Relaxed structures from a DFT study of H2 adsorbed on Mo(110) precovered with 1.1 C6H6 per nm²

They can include metastable forms and reference structures, such as a clean host or a free molecule. Learned potentials proposed many of the starting structures, and made any amorphous part.

A slab (C12H14Mo100), relaxed in rev-vdW-DF2 with the first 50 atoms held:
126
Lattice="13.6343 0 0 -4.5448 12.8545 0 0 0 22.5" pbc="T T F"
Mo 0 0 6
Mo 2.727 0 6
Mo 5.454 0 6
Mo 8.181 0 6
Mo 10.907 0 6
Mo -0.909 2.571 6
Mo 1.818 2.571 6
Mo 4.545 2.571 6
Mo 7.272 2.571 6
Mo 9.998 2.571 6
Mo -1.818 5.142 6
Mo 0.909 5.142 6
Mo 3.636 5.142 6
Mo 6.363 5.142 6
Mo 9.089 5.142 6
Mo -2.727 7.713 6
Mo 0 7.713 6
Mo 2.727 7.713 6
Mo 5.454 7.713 6
Mo 8.181 7.713 6
Mo -3.636 10.284 6
Mo -0.909 10.284 6
Mo 1.818 10.284 6
Mo 4.545 10.284 6
Mo 7.272 10.284 6
Mo 0.909 1.286 8.226
Mo 3.636 1.286 8.226
Mo 6.363 1.286 8.226
Mo 9.089 1.286 8.226
Mo 11.816 1.286 8.226
Mo 0 3.856 8.226
Mo 2.727 3.856 8.226
Mo 5.454 3.856 8.226
Mo 8.181 3.856 8.226
Mo 10.907 3.856 8.226
Mo -0.909 6.427 8.226
Mo 1.818 6.427 8.226
Mo 4.545 6.427 8.226
Mo 7.272 6.427 8.226
Mo 9.999 6.427 8.226
Mo -1.818 8.998 8.226
Mo 0.909 8.998 8.226
Mo 3.636 8.998 8.226
Mo 6.363 8.998 8.226
Mo 9.089 8.998 8.226
Mo -2.727 11.569 8.226
Mo 0 11.569 8.226
Mo 2.727 11.569 8.226
Mo 5.454 11.569 8.226
Mo 8.181 11.569 8.226
Mo 5.447 0.006 10.439
Mo 10.912 0 10.427
Mo -0.903 2.577 10.435
Mo 4.54 2.575 10.449
Mo 7.268 2.569 10.446
Mo 0.911 5.14 10.442
Mo 6.373 5.134 10.443
Mo 9.09 5.147 10.436
Mo -2.72 7.706 10.443
Mo 2.724 7.702 10.438
Mo -3.633 10.276 10.448
Mo -0.915 10.287 10.441
Mo 4.548 10.278 10.441
Mo -1.813 12.851 10.444
Mo 1.806 2.573 10.469
Mo 10.003 2.569 10.466
Mo -1.809 5.133 10.467
Mo 3.633 5.154 10.475
Mo 0.017 7.709 10.469
Mo 5.437 7.71 10.464
Mo 8.168 7.722 10.461
Mo 1.823 10.275 10.474
Mo 7.265 10.299 10.462
Mo 3.643 12.847 10.47
Mo -4.545 12.853 10.475
Mo 0.931 1.229 12.572
Mo 3.643 1.27 12.588
Mo 6.374 1.282 12.613
Mo 9.062 1.306 12.582
Mo 11.809 1.276 12.638
Mo 2.756 3.839 12.643
Mo 5.474 3.842 12.59
Mo 8.171 3.859 12.608
Mo 10.848 3.86 12.569
Mo -0.931 6.441 12.645
Mo 4.613 6.416 12.568
Mo 7.301 6.402 12.587
Mo 9.998 6.419 12.593
Mo -1.822 9.008 12.59
Mo 0.883 9.048 12.564
Mo 9.113 8.99 12.589
Mo 8.21 11.536 12.589
Mo -2.71 11.556 12.606
Mo -0.005 11.574 12.607
Mo 2.673 11.628 12.607
Mo -0.01 3.844 12.695
Mo 1.827 6.435 12.701
Mo 3.653 9.007 12.662
Mo 6.395 8.974 12.738
Mo 5.454 11.555 12.673
H 12.126 1.009 14.499
H 11.417 1.523 14.489
C 3.889 10.83 14.595
C 1.483 3.803 14.769
C 2.34 4.983 14.766
C -0.521 5.261 14.769
C 0.336 6.443 14.77
C 0.057 3.949 14.913
C 1.764 6.298 14.914
C 4.849 8.564 14.872
C 6.187 9.128 14.933
C 3.69 9.403 14.851
C 6.33 10.571 14.88
C 5.189 11.434 14.87
H 3.014 11.474 14.851
H 1.916 2.862 15.12
H 3.367 4.859 15.122
H -1.549 5.381 15.121
H -0.098 7.381 15.13
H 4.74 7.528 15.217
H 7.29 10.984 15.211
H 2.761 9.078 15.321
H 5.25 12.43 15.31
H -0.516 3.161 15.401
H 2.328 7.065 15.444
H 6.979 8.54 15.401

A slab (C12H14Mo100), relaxed in rev-vdW-DF2 with the first 50 atoms held:
126
Lattice="13.6343 0 0 -4.5448 12.8545 0 0 0 22.5" pbc="T T F"
Mo 0 0 6
Mo 2.727 0 6
Mo 5.454 0 6
Mo 8.181 0 6
Mo 10.907 0 6
Mo -0.909 2.571 6
Mo 1.818 2.571 6
Mo 4.545 2.571 6
Mo 7.272 2.571 6
Mo 9.998 2.571 6
Mo -1.818 5.142 6
Mo 0.909 5.142 6
Mo 3.636 5.142 6
Mo 6.363 5.142 6
Mo 9.089 5.142 6
Mo -2.727 7.713 6
Mo 0 7.713 6
Mo 2.727 7.713 6
Mo 5.454 7.713 6
Mo 8.181 7.713 6
Mo -3.636 10.284 6
Mo -0.909 10.284 6
Mo 1.818 10.284 6
Mo 4.545 10.284 6
Mo 7.272 10.284 6
Mo 0.909 1.286 8.226
Mo 3.636 1.286 8.226
Mo 6.363 1.286 8.226
Mo 9.089 1.286 8.226
Mo 11.816 1.286 8.226
Mo 0 3.856 8.226
Mo 2.727 3.856 8.226
Mo 5.454 3.856 8.226
Mo 8.181 3.856 8.226
Mo 10.907 3.856 8.226
Mo -0.909 6.427 8.226
Mo 1.818 6.427 8.226
Mo 4.545 6.427 8.226
Mo 7.272 6.427 8.226
Mo 9.999 6.427 8.226
Mo -1.818 8.998 8.226
Mo 0.909 8.998 8.226
Mo 3.636 8.998 8.226
Mo 6.363 8.998 8.226
Mo 9.089 8.998 8.226
Mo -2.727 11.569 8.226
Mo 0 11.569 8.226
Mo 2.727 11.569 8.226
Mo 5.454 11.569 8.226
Mo 8.181 11.569 8.226
Mo 1.829 2.577 10.447
Mo -1.813 5.139 10.449
Mo 6.367 5.139 10.443
Mo 0 7.709 10.438
Mo 2.716 7.721 10.449
Mo 1.822 10.284 10.438
Mo 7.27 10.271 10.447
Mo -4.538 12.85 10.442
Mo 3.64 12.85 10.449
Mo 2.724 0.016 10.459
Mo 5.465 -0.001 10.464
Mo -0.901 2.56 10.46
Mo 4.544 2.555 10.453
Mo 7.255 2.573 10.459
Mo 9.979 2.584 10.455
Mo 0.91 5.137 10.454
Mo 3.645 5.135 10.469
Mo 9.082 5.157 10.459
Mo -2.723 7.703 10.464
Mo 5.463 7.706 10.469
Mo 8.195 7.719 10.453
Mo -0.916 10.289 10.471
Mo 4.55 10.285 10.454
Mo 9.983 10.281 10.459
Mo 6.376 12.85 10.46
Mo 3.654 1.274 12.582
Mo 6.39 1.268 12.588
Mo 9.11 1.255 12.588
Mo 11.774 1.315 12.613
Mo 10.943 3.847 12.588
Mo 0.001 3.864 12.583
Mo 2.712 3.859 12.577
Mo -0.895 6.422 12.593
Mo 1.824 6.422 12.599
Mo 10.024 6.407 12.588
Mo 4.49 6.466 12.61
Mo -1.797 8.971 12.584
Mo 3.643 8.995 12.599
Mo 6.355 9.012 12.577
Mo 9.106 8.985 12.582
Mo 0.033 11.558 12.583
Mo 2.736 11.558 12.593
Mo 5.448 11.566 12.583
Mo 0.911 1.271 12.679
Mo 8.213 3.834 12.741
Mo 5.467 3.852 12.681
Mo 7.28 6.416 12.681
Mo 0.92 8.99 12.697
Mo -2.692 11.544 12.731
Mo 8.195 11.572 12.679
H 1.312 8.713 14.535
C 12.957 0.482 14.619
C 5.672 5.628 14.605
H 0.602 9.214 14.558
C 1.777 0.272 14.865
C 0.617 1.111 14.871
H 12.072 1.108 14.88
C 6.685 3.385 14.878
C 8.011 3.975 14.934
C 5.509 4.199 14.87
C 8.125 5.422 14.879
H 4.785 6.255 14.861
C 6.964 6.259 14.87
C 9.426 11.091 14.866
C -2.881 11.68 14.925
C 8.249 11.907 14.87
H 2.73 0.706 15.193
H 6.592 2.345 15.212
H 9.074 5.856 15.214
H 9.334 10.049 15.195
H 0.664 2.104 15.321
H 4.587 3.831 15.325
H 7.004 7.25 15.326
H 7.328 11.533 15.321
H 8.817 3.405 15.402
H -2.074 11.109 15.389

A slab (C12H14Mo100), relaxed in rev-vdW-DF2 with the first 50 atoms held:
126
Lattice="13.6343 0 0 -4.5448 12.8545 0 0 0 22.5" pbc="T T F"
Mo 0 0 6
Mo 2.727 0 6
Mo 5.454 0 6
Mo 8.181 0 6
Mo 10.907 0 6
Mo -0.909 2.571 6
Mo 1.818 2.571 6
Mo 4.545 2.571 6
Mo 7.272 2.571 6
Mo 9.998 2.571 6
Mo -1.818 5.142 6
Mo 0.909 5.142 6
Mo 3.636 5.142 6
Mo 6.363 5.142 6
Mo 9.089 5.142 6
Mo -2.727 7.713 6
Mo 0 7.713 6
Mo 2.727 7.713 6
Mo 5.454 7.713 6
Mo 8.181 7.713 6
Mo -3.636 10.284 6
Mo -0.909 10.284 6
Mo 1.818 10.284 6
Mo 4.545 10.284 6
Mo 7.272 10.284 6
Mo 0.909 1.286 8.226
Mo 3.636 1.286 8.226
Mo 6.363 1.286 8.226
Mo 9.089 1.286 8.226
Mo 11.816 1.286 8.226
Mo 0 3.856 8.226
Mo 2.727 3.856 8.226
Mo 5.454 3.856 8.226
Mo 8.181 3.856 8.226
Mo 10.907 3.856 8.226
Mo -0.909 6.427 8.226
Mo 1.818 6.427 8.226
Mo 4.545 6.427 8.226
Mo 7.272 6.427 8.226
Mo 9.999 6.427 8.226
Mo -1.818 8.998 8.226
Mo 0.909 8.998 8.226
Mo 3.636 8.998 8.226
Mo 6.363 8.998 8.226
Mo 9.089 8.998 8.226
Mo -2.727 11.569 8.226
Mo 0 11.569 8.226
Mo 2.727 11.569 8.226
Mo 5.454 11.569 8.226
Mo 8.181 11.569 8.226
Mo 2.731 0.003 10.445
Mo -0.908 2.58 10.433
Mo 4.55 2.569 10.44
Mo 6.368 5.138 10.436
Mo 2.72 7.715 10.436
Mo -3.628 10.284 10.447
Mo 4.541 10.285 10.442
Mo 6.354 12.85 10.435
Mo 5.45 0.001 10.457
Mo 8.183 0 10.463
Mo 13.627 0.003 10.471
Mo 1.831 2.561 10.467
Mo 7.257 2.58 10.453
Mo 10.002 2.559 10.454
Mo -1.819 5.145 10.458
Mo 0.914 5.139 10.455
Mo 3.652 5.136 10.471
Mo 9.09 5.135 10.459
Mo -0.002 7.719 10.463
Mo 5.436 7.718 10.47
Mo 8.172 7.711 10.452
Mo 10.903 7.713 10.456
Mo -0.906 10.292 10.451
Mo 1.832 10.275 10.455
Mo 7.262 10.293 10.471
Mo 4.542 6.428 12.541
Mo 0.875 1.278 12.565
Mo 6.372 1.288 12.634
Mo 9.094 1.344 12.562
Mo -0.008 3.864 12.585
Mo 2.702 3.866 12.645
Mo 8.227 3.875 12.568
Mo 10.917 3.881 12.6
Mo -0.925 6.428 12.597
Mo 1.807 6.432 12.577
Mo 7.283 6.427 12.573
Mo 10.015 6.435 12.606
Mo -1.838 8.986 12.604
Mo 0.86 8.982 12.572
Mo 6.394 8.987 12.646
Mo 9.1 8.995 12.604
Mo -0.011 11.515 12.557
Mo -2.728 11.552 12.588
Mo 2.712 11.569 12.63
Mo 8.229 11.557 12.568
Mo 3.622 1.272 12.714
Mo 11.815 1.3 12.665
Mo 5.464 3.874 12.717
Mo 3.622 8.982 12.717
Mo 5.464 11.578 12.702
H 12.211 1.098 14.517
H 11.453 1.536 14.518
C 5.147 1.272 14.777
C 5.976 2.471 14.791
C 3.103 2.677 14.783
C 3.933 3.875 14.784
C 5.153 8.985 14.781
C 5.983 10.182 14.78
C 3.112 10.391 14.788
C 3.942 11.588 14.766
C 3.714 1.377 14.926
C 5.363 3.768 14.935
C 3.723 9.095 14.936
C 5.374 11.482 14.915
H 5.597 0.339 15.126
H 7.006 2.379 15.143
H 2.073 2.773 15.136
H 3.474 4.806 15.129
H 5.61 8.053 15.127
H 7.013 10.086 15.135
H 2.081 10.485 15.143
H 3.495 12.525 15.113
H 3.167 0.579 15.427
H 5.914 4.568 15.43
H 3.17 8.295 15.429
H 5.923 12.282 15.41

A slab (C12H14Mo100), relaxed in rev-vdW-DF2 with the first 50 atoms held:
126
Lattice="13.6343 0 0 -4.5448 12.8545 0 0 0 22.5" pbc="T T F"
Mo 0 0 6
Mo 2.727 0 6
Mo 5.454 0 6
Mo 8.181 0 6
Mo 10.907 0 6
Mo -0.909 2.571 6
Mo 1.818 2.571 6
Mo 4.545 2.571 6
Mo 7.272 2.571 6
Mo 9.998 2.571 6
Mo -1.818 5.142 6
Mo 0.909 5.142 6
Mo 3.636 5.142 6
Mo 6.363 5.142 6
Mo 9.089 5.142 6
Mo -2.727 7.713 6
Mo 0 7.713 6
Mo 2.727 7.713 6
Mo 5.454 7.713 6
Mo 8.181 7.713 6
Mo -3.636 10.284 6
Mo -0.909 10.284 6
Mo 1.818 10.284 6
Mo 4.545 10.284 6
Mo 7.272 10.284 6
Mo 0.909 1.286 8.226
Mo 3.636 1.286 8.226
Mo 6.363 1.286 8.226
Mo 9.089 1.286 8.226
Mo 11.816 1.286 8.226
Mo 0 3.856 8.226
Mo 2.727 3.856 8.226
Mo 5.454 3.856 8.226
Mo 8.181 3.856 8.226
Mo 10.907 3.856 8.226
Mo -0.909 6.427 8.226
Mo 1.818 6.427 8.226
Mo 4.545 6.427 8.226
Mo 7.272 6.427 8.226
Mo 9.999 6.427 8.226
Mo -1.818 8.998 8.226
Mo 0.909 8.998 8.226
Mo 3.636 8.998 8.226
Mo 6.363 8.998 8.226
Mo 9.089 8.998 8.226
Mo -2.727 11.569 8.226
Mo 0 11.569 8.226
Mo 2.727 11.569 8.226
Mo 5.454 11.569 8.226
Mo 8.181 11.569 8.226
Mo 8.184 -0.001 10.447
Mo -0.911 2.582 10.441
Mo 4.542 2.574 10.442
Mo 9.08 5.136 10.447
Mo 2.719 7.713 10.447
Mo 10.9 7.721 10.442
Mo -0.906 10.296 10.448
Mo 6.361 12.851 10.439
Mo 5.442 0.004 10.469
Mo 13.621 0.014 10.466
Mo 1.826 2.555 10.461
Mo 7.261 2.58 10.469
Mo 10.005 2.571 10.458
Mo 0.924 5.123 10.455
Mo 3.652 5.139 10.459
Mo 6.363 5.159 10.455
Mo 11.805 5.157 10.463
Mo -0.014 7.716 10.46
Mo 5.44 7.717 10.467
Mo 8.183 7.696 10.46
Mo -3.621 10.286 10.459
Mo 1.817 10.281 10.455
Mo 4.547 10.293 10.451
Mo 7.287 10.271 10.47
Mo -1.835 12.848 10.451
Mo 6.419 1.247 12.616
Mo 0.892 1.301 12.589
Mo 9.072 1.284 12.598
Mo -0.03 3.862 12.576
Mo 8.193 3.855 12.571
Mo 10.899 3.852 12.588
Mo -0.867 6.4 12.601
Mo 4.514 6.449 12.594
Mo 7.25 6.439 12.582
Mo 1.8 6.462 12.585
Mo 0.921 8.999 12.589
Mo 3.626 9.013 12.613
Mo 6.324 9.015 12.58
Mo -2.742 11.581 12.577
Mo 0.011 11.555 12.575
Mo 2.727 11.57 12.598
Mo 5.438 11.575 12.591
Mo 8.158 11.588 12.588
Mo 3.631 1.293 12.676
Mo 11.797 1.279 12.695
Mo 2.698 3.881 12.73
Mo 5.437 3.858 12.685
Mo 9.995 6.443 12.676
Mo -1.832 8.994 12.678
Mo 9.052 9.028 12.74
H 11.444 1.595 14.539
H 12.026 0.95 14.557
C 5.237 2.097 14.609
C -2.051 7.224 14.611
C 3.948 1.454 14.866
H 6.127 1.476 14.868
C 2.78 2.281 14.87
C 5.387 3.526 14.875
C 2.881 3.729 14.926
C 4.203 4.331 14.875
H -1.168 6.594 14.866
C 10.288 6.598 14.87
C 9.131 7.441 14.873
C -1.881 8.653 14.869
C 9.251 8.886 14.934
C -3.055 9.472 14.869
H 1.834 1.837 15.203
H 4.286 5.372 15.21
H 8.177 7.01 15.203
H -2.96 10.514 15.198
H 3.916 0.463 15.322
H 6.303 3.904 15.333
H 10.241 5.605 15.32
H -0.96 9.02 15.325
H 2.071 4.292 15.393
H 8.445 9.461 15.394

A slab (C12H14Mo100), relaxed in rev-vdW-DF2 with the first 50 atoms held:
126
Lattice="13.6343 0 0 -4.5448 12.8545 0 0 0 22.5" pbc="T T F"
Mo 0 0 6
Mo 2.727 0 6
Mo 5.454 0 6
Mo 8.181 0 6
Mo 10.907 0 6
Mo -0.909 2.571 6
Mo 1.818 2.571 6
Mo 4.545 2.571 6
Mo 7.272 2.571 6
Mo 9.998 2.571 6
Mo -1.818 5.142 6
Mo 0.909 5.142 6
Mo 3.636 5.142 6
Mo 6.363 5.142 6
Mo 9.089 5.142 6
Mo -2.727 7.713 6
Mo 0 7.713 6
Mo 2.727 7.713 6
Mo 5.454 7.713 6
Mo 8.181 7.713 6
Mo -3.636 10.284 6
Mo -0.909 10.284 6
Mo 1.818 10.284 6
Mo 4.545 10.284 6
Mo 7.272 10.284 6
Mo 0.909 1.286 8.226
Mo 3.636 1.286 8.226
Mo 6.363 1.286 8.226
Mo 9.089 1.286 8.226
Mo 11.816 1.286 8.226
Mo 0 3.856 8.226
Mo 2.727 3.856 8.226
Mo 5.454 3.856 8.226
Mo 8.181 3.856 8.226
Mo 10.907 3.856 8.226
Mo -0.909 6.427 8.226
Mo 1.818 6.427 8.226
Mo 4.545 6.427 8.226
Mo 7.272 6.427 8.226
Mo 9.999 6.427 8.226
Mo -1.818 8.998 8.226
Mo 0.909 8.998 8.226
Mo 3.636 8.998 8.226
Mo 6.363 8.998 8.226
Mo 9.089 8.998 8.226
Mo -2.727 11.569 8.226
Mo 0 11.569 8.226
Mo 2.727 11.569 8.226
Mo 5.454 11.569 8.226
Mo 8.181 11.569 8.226
Mo 1.825 2.566 10.442
Mo 10.006 2.571 10.448
Mo 3.645 5.149 10.447
Mo 0.002 7.706 10.448
Mo 8.185 7.71 10.443
Mo 1.822 10.283 10.449
Mo 4.54 10.287 10.445
Mo 9.086 12.843 10.448
Mo 3.638 12.851 10.449
Mo 5.441 0.009 10.468
Mo 10.909 0.003 10.454
Mo -0.895 2.567 10.459
Mo 4.542 2.586 10.459
Mo 7.286 2.568 10.464
Mo 0.917 5.13 10.458
Mo 6.362 5.124 10.453
Mo 9.074 5.144 10.458
Mo 11.797 5.156 10.453
Mo 2.724 7.71 10.454
Mo 5.463 7.705 10.47
Mo 10.9 7.726 10.458
Mo -3.619 10.29 10.454
Mo -0.901 10.271 10.464
Mo 7.282 10.278 10.47
Mo -1.833 12.852 10.46
Mo 6.4 1.264 12.582
Mo 9.096 1.267 12.609
Mo 11.804 1.281 12.586
Mo 5.471 3.844 12.578
Mo 8.21 3.834 12.591
Mo 10.925 3.824 12.583
Mo -0.042 3.885 12.605
Mo -0.873 6.422 12.583
Mo 1.817 6.44 12.586
Mo 4.529 6.431 12.572
Mo -1.787 8.979 12.591
Mo 0.928 8.998 12.61
Mo 3.635 9.005 12.602
Mo 6.306 9.038 12.613
Mo 0.033 11.541 12.583
Mo -2.708 11.556 12.579
Mo 2.74 11.559 12.607
Mo 5.447 11.568 12.602
Mo 8.173 11.583 12.573
Mo 0.925 1.288 12.678
Mo 3.672 1.261 12.74
Mo 2.731 3.843 12.675
Mo 7.284 6.423 12.68
Mo 10.03 6.405 12.736
Mo 9.097 8.986 12.68
C 1.132 3.051 14.615
C 7.49 8.194 14.605
C 2.156 0.812 14.871
C 3.479 1.406 14.932
C 0.975 1.622 14.871
C 3.588 2.853 14.866
H 0.245 3.674 14.874
C 2.424 3.687 14.866
C 8.501 5.95 14.875
C 9.827 6.54 14.93
C 7.325 6.766 14.87
C 9.942 7.987 14.878
H 6.603 8.822 14.862
C 8.782 8.825 14.869
H 4.537 3.291 15.197
H 8.407 4.91 15.21
H -2.743 8.42 15.214
H -2.477 12.624 15.201
H 0.055 1.245 15.321
H 2.465 4.68 15.318
H 6.404 6.398 15.324
H 8.822 9.816 15.326
H 4.288 0.84 15.399
H 10.633 5.969 15.397
H 6.797 2.092 16.031
H 6.518 2.125 16.731

A slab (C12H14Mo100), relaxed in rev-vdW-DF2 with the first 50 atoms held:
126
Lattice="13.6343 0 0 -4.5448 12.8545 0 0 0 25" pbc="T T F"
Mo 0 0 6
Mo 2.727 0 6
Mo 5.454 0 6
Mo 8.181 0 6
Mo 10.907 0 6
Mo -0.909 2.571 6
Mo 1.818 2.571 6
Mo 4.545 2.571 6
Mo 7.272 2.571 6
Mo 9.998 2.571 6
Mo -1.818 5.142 6
Mo 0.909 5.142 6
Mo 3.636 5.142 6
Mo 6.363 5.142 6
Mo 9.089 5.142 6
Mo -2.727 7.713 6
Mo 0 7.713 6
Mo 2.727 7.713 6
Mo 5.454 7.713 6
Mo 8.181 7.713 6
Mo -3.636 10.284 6
Mo -0.909 10.284 6
Mo 1.818 10.284 6
Mo 4.545 10.284 6
Mo 7.272 10.284 6
Mo 0.909 1.286 8.226
Mo 3.636 1.286 8.226
Mo 6.363 1.286 8.226
Mo 9.089 1.286 8.226
Mo 11.816 1.286 8.226
Mo 0 3.856 8.226
Mo 2.727 3.856 8.226
Mo 5.454 3.856 8.226
Mo 8.181 3.856 8.226
Mo 10.907 3.856 8.226
Mo -0.909 6.427 8.226
Mo 1.818 6.427 8.226
Mo 4.545 6.427 8.226
Mo 7.272 6.427 8.226
Mo 9.999 6.427 8.226
Mo -1.818 8.998 8.226
Mo 0.909 8.998 8.226
Mo 3.636 8.998 8.226
Mo 6.363 8.998 8.226
Mo 9.089 8.998 8.226
Mo -2.727 11.569 8.226
Mo 0 11.569 8.226
Mo 2.727 11.569 8.226
Mo 5.454 11.569 8.226
Mo 8.181 11.569 8.226
Mo 8.17 0.007 10.449
Mo 13.627 0.004 10.442
Mo 1.82 2.585 10.445
Mo 7.273 2.577 10.442
Mo 3.623 5.135 10.445
Mo 9.091 5.139 10.437
Mo -2.728 7.714 10.447
Mo 5.447 7.717 10.442
Mo -0.906 10.283 10.437
Mo 7.265 10.289 10.436
Mo 0.904 12.852 10.442
Mo 2.717 0.003 10.465
Mo -0.893 2.572 10.459
Mo 4.547 2.569 10.459
Mo 10.013 2.56 10.465
Mo 6.357 5.15 10.465
Mo 11.81 5.145 10.455
Mo 0.897 5.151 10.478
Mo -0.005 7.718 10.455
Mo 2.731 7.698 10.458
Mo 8.169 7.726 10.472
Mo 1.833 10.274 10.464
Mo 4.562 10.288 10.467
Mo 9.983 10.29 10.472
Mo 6.363 12.837 10.466
Mo 3.655 1.284 12.581
Mo 6.359 1.289 12.611
Mo 9.049 1.312 12.583
Mo 5.461 3.84 12.581
Mo -0.022 3.875 12.595
Mo 2.733 3.852 12.567
Mo 8.166 3.863 12.606
Mo 10.883 3.887 12.582
Mo -0.929 6.441 12.607
Mo 1.795 6.442 12.594
Mo 7.325 6.382 12.609
Mo 9.994 6.432 12.605
Mo -1.823 9.002 12.604
Mo 0.872 9.012 12.582
Mo 9.11 8.985 12.578
Mo -2.666 11.537 12.608
Mo -0.009 11.581 12.605
Mo 2.688 11.599 12.583
Mo 5.409 11.601 12.578
Mo 0.904 1.294 12.674
Mo 11.778 1.302 12.737
Mo 4.534 6.432 12.673
Mo 3.607 9.029 12.737
Mo 6.339 8.988 12.676
Mo 8.182 11.595 12.673
C 6.119 7.197 14.606
C -3.829 12.408 14.604
C 0.888 0.98 14.867
C 12.025 1.225 14.93
C -0.278 1.807 14.857
C 4.832 6.555 14.865
H 7.009 6.578 14.865
C 3.661 7.377 14.857
C 6.272 8.628 14.869
C 3.763 8.826 14.93
C 5.083 9.424 14.892
H -2.947 11.776 14.862
C 8.509 11.783 14.866
C 7.36 12.635 14.894
H -0.177 2.849 15.186
H 2.715 6.931 15.189
H 5.154 10.459 15.241
H 6.41 12.222 15.246
H 1.817 1.346 15.307
H 4.798 5.559 15.308
H 7.182 8.992 15.349
H 8.473 10.805 15.349
H 11.224 1.802 15.396
H 2.95 9.386 15.397
H 9.407 8.778 17.203
H 8.929 9.134 17.661

A slab (C12H14Mo100), relaxed in rev-vdW-DF2 with the first 50 atoms held:
126
Lattice="13.6343 0 0 -4.5448 12.8545 0 0 0 25" pbc="T T F"
Mo 0 0 6
Mo 2.727 0 6
Mo 5.454 0 6
Mo 8.181 0 6
Mo 10.907 0 6
Mo -0.909 2.571 6
Mo 1.818 2.571 6
Mo 4.545 2.571 6
Mo 7.272 2.571 6
Mo 9.998 2.571 6
Mo -1.818 5.142 6
Mo 0.909 5.142 6
Mo 3.636 5.142 6
Mo 6.363 5.142 6
Mo 9.089 5.142 6
Mo -2.727 7.713 6
Mo 0 7.713 6
Mo 2.727 7.713 6
Mo 5.454 7.713 6
Mo 8.181 7.713 6
Mo -3.636 10.284 6
Mo -0.909 10.284 6
Mo 1.818 10.284 6
Mo 4.545 10.284 6
Mo 7.272 10.284 6
Mo 0.909 1.286 8.226
Mo 3.636 1.286 8.226
Mo 6.363 1.286 8.226
Mo 9.089 1.286 8.226
Mo 11.816 1.286 8.226
Mo 0 3.856 8.226
Mo 2.727 3.856 8.226
Mo 5.454 3.856 8.226
Mo 8.181 3.856 8.226
Mo 10.907 3.856 8.226
Mo -0.909 6.427 8.226
Mo 1.818 6.427 8.226
Mo 4.545 6.427 8.226
Mo 7.272 6.427 8.226
Mo 9.999 6.427 8.226
Mo -1.818 8.998 8.226
Mo 0.909 8.998 8.226
Mo 3.636 8.998 8.226
Mo 6.363 8.998 8.226
Mo 9.089 8.998 8.226
Mo -2.727 11.569 8.226
Mo 0 11.569 8.226
Mo 2.727 11.569 8.226
Mo 5.454 11.569 8.226
Mo 8.181 11.569 8.226
Mo 8.191 0.007 10.448
Mo -0.905 2.568 10.443
Mo 4.547 2.564 10.448
Mo 6.366 5.141 10.448
Mo 9.084 5.146 10.446
Mo -0.003 7.701 10.448
Mo 8.182 7.71 10.448
Mo -3.628 10.284 10.448
Mo 1.824 10.279 10.442
Mo 2.707 0.014 10.454
Mo 13.619 0.002 10.458
Mo 1.81 2.585 10.458
Mo 7.269 2.569 10.454
Mo 10.007 2.564 10.469
Mo -1.808 5.136 10.47
Mo 0.926 5.149 10.454
Mo 3.643 5.13 10.464
Mo -2.726 7.716 10.454
Mo 2.711 7.711 10.46
Mo 5.441 7.722 10.468
Mo -0.895 10.28 10.458
Mo 4.542 10.299 10.46
Mo 7.285 10.28 10.465
Mo 0.917 12.843 10.458
Mo 6.362 12.837 10.454
Mo 3.672 1.279 12.583
Mo 6.362 1.3 12.586
Mo 9.075 1.29 12.572
Mo 2.758 3.836 12.591
Mo 5.473 3.856 12.61
Mo 8.179 3.864 12.602
Mo 10.85 3.898 12.611
Mo -0.917 6.441 12.573
Mo 1.836 6.415 12.58
Mo 4.578 6.399 12.582
Mo 7.285 6.418 12.608
Mo 9.992 6.427 12.602
Mo -1.83 8.995 12.585
Mo 6.401 8.976 12.582
Mo 9.097 8.98 12.61
Mo -2.709 11.537 12.583
Mo 8.21 11.546 12.59
Mo -0.041 11.599 12.605
Mo 5.472 11.556 12.58
Mo 0.939 1.264 12.737
Mo 11.829 1.281 12.68
Mo 0.009 3.847 12.68
Mo 0.924 8.999 12.678
Mo 3.671 8.973 12.741
Mo 2.731 11.556 12.676
C 12.036 3.058 14.605
C 1.137 10.775 14.616
C 13.047 0.814 14.876
C 0.74 1.402 14.931
C 11.871 1.63 14.869
C 0.855 2.849 14.871
C -0.306 3.687 14.869
H 11.15 3.685 14.862
C 2.148 8.53 14.873
C 3.474 9.117 14.933
C 0.971 9.346 14.871
C 3.591 10.564 14.863
H 0.252 11.402 14.874
C 2.43 11.404 14.868
H 1.805 3.283 15.206
H 2.053 7.488 15.205
H 4.544 10.997 15.191
H 8.407 12.628 15.21
H 10.949 1.262 15.324
H -0.264 4.677 15.326
H 0.049 8.974 15.321
H 2.477 12.397 15.318
H 1.542 0.834 15.406
H 4.279 8.548 15.403
H -0.492 6.692 16.931
H -0.012 7.036 17.396
